Relaxed surfaces of As2Te3 (P21/m)

Miller indices refer to the conventional cell with roughly a = 7.1 Å, b = 16.4 Å, c = 10.8 Å, beta = 102.2°. A slab's termination, or an adsorbate's site, needn't be the most stable one. Unless it was free, the lattice is the bulk crystal's, which may come from another functional.

A (001) slab (32 As and 48 Te atoms), relaxed in r2SCAN+rVV10:
80
Lattice="7.0095 0 0 0 16.2364 0 0 0 31.316" pbc="T T F"
Te 2.354 0.022 7.136
Te 5.971 2.047 7.084
Te 2.462 4.059 7.116
Te 5.971 6.071 7.084
Te 2.354 8.096 7.136
Te 5.766 10.128 7.138
Te 2.233 12.177 7.128
Te 5.766 14.227 7.138
As 4.859 4.059 8.49
As 1.219 1.975 8.62
As 1.219 6.144 8.62
As 4.645 12.177 8.738
As 4.605 8.299 8.798
As 1.116 10.234 8.779
As 1.116 14.12 8.779
As 4.605 16.055 8.798
Te 3.475 10.17 10.49
Te 6.968 12.177 10.458
Te 3.475 14.184 10.49
Te 0.01 8.128 10.621
Te 0.01 16.227 10.621
Te 3.548 2.043 10.703
Te 0.06 4.059 10.696
Te 3.548 6.076 10.703
As 2.401 0.176 12.386
As 5.904 2.106 12.402
As 5.904 6.012 12.402
As 2.401 7.942 12.386
As 2.401 4.059 12.473
As 5.838 10.039 12.558
As 5.838 14.316 12.558
As 2.215 12.177 12.8
Te 4.7 0.017 14.057
Te 1.252 2.025 14.066
Te 4.775 4.059 14.068
Te 1.252 6.093 14.066
Te 4.7 8.101 14.057
Te 1.069 10.13 14.142
Te 4.563 12.177 14.138
Te 1.069 14.225 14.142
Te 3.594 2.012 17.174
Te 0.1 4.059 17.178
Te 3.594 6.107 17.174
Te 6.898 12.177 17.248
Te 6.972 8.135 17.259
Te 3.411 10.143 17.25
Te 3.411 14.212 17.25
Te 6.972 16.219 17.259
As 2.448 4.059 18.516
As 5.835 1.92 18.758
As 5.835 6.198 18.758
As 2.262 12.177 18.843
As 2.261 8.295 18.93
As 5.769 10.224 18.914
As 5.769 14.13 18.914
As 2.261 16.06 18.93
Te 1.115 10.161 20.613
Te 4.603 12.177 20.62
Te 1.115 14.194 20.613
Te 4.653 0.009 20.695
Te 4.653 8.109 20.695
Te 1.188 2.052 20.826
Te 1.188 6.066 20.826
Te 4.704 4.059 20.858
As 0.058 0.181 22.518
As 3.547 2.116 22.537
As 3.547 6.002 22.537
As 0.058 7.937 22.518
As 0.018 4.059 22.578
As 3.444 10.093 22.696
As 3.444 14.262 22.696
As 6.813 12.177 22.826
Te 5.907 2.01 24.178
Te 2.43 4.059 24.188
Te 5.907 6.108 24.178
Te 2.309 8.14 24.18
Te 5.701 10.166 24.232
Te 2.201 12.177 24.2
Te 5.701 14.189 24.232
Te 2.309 16.214 24.18
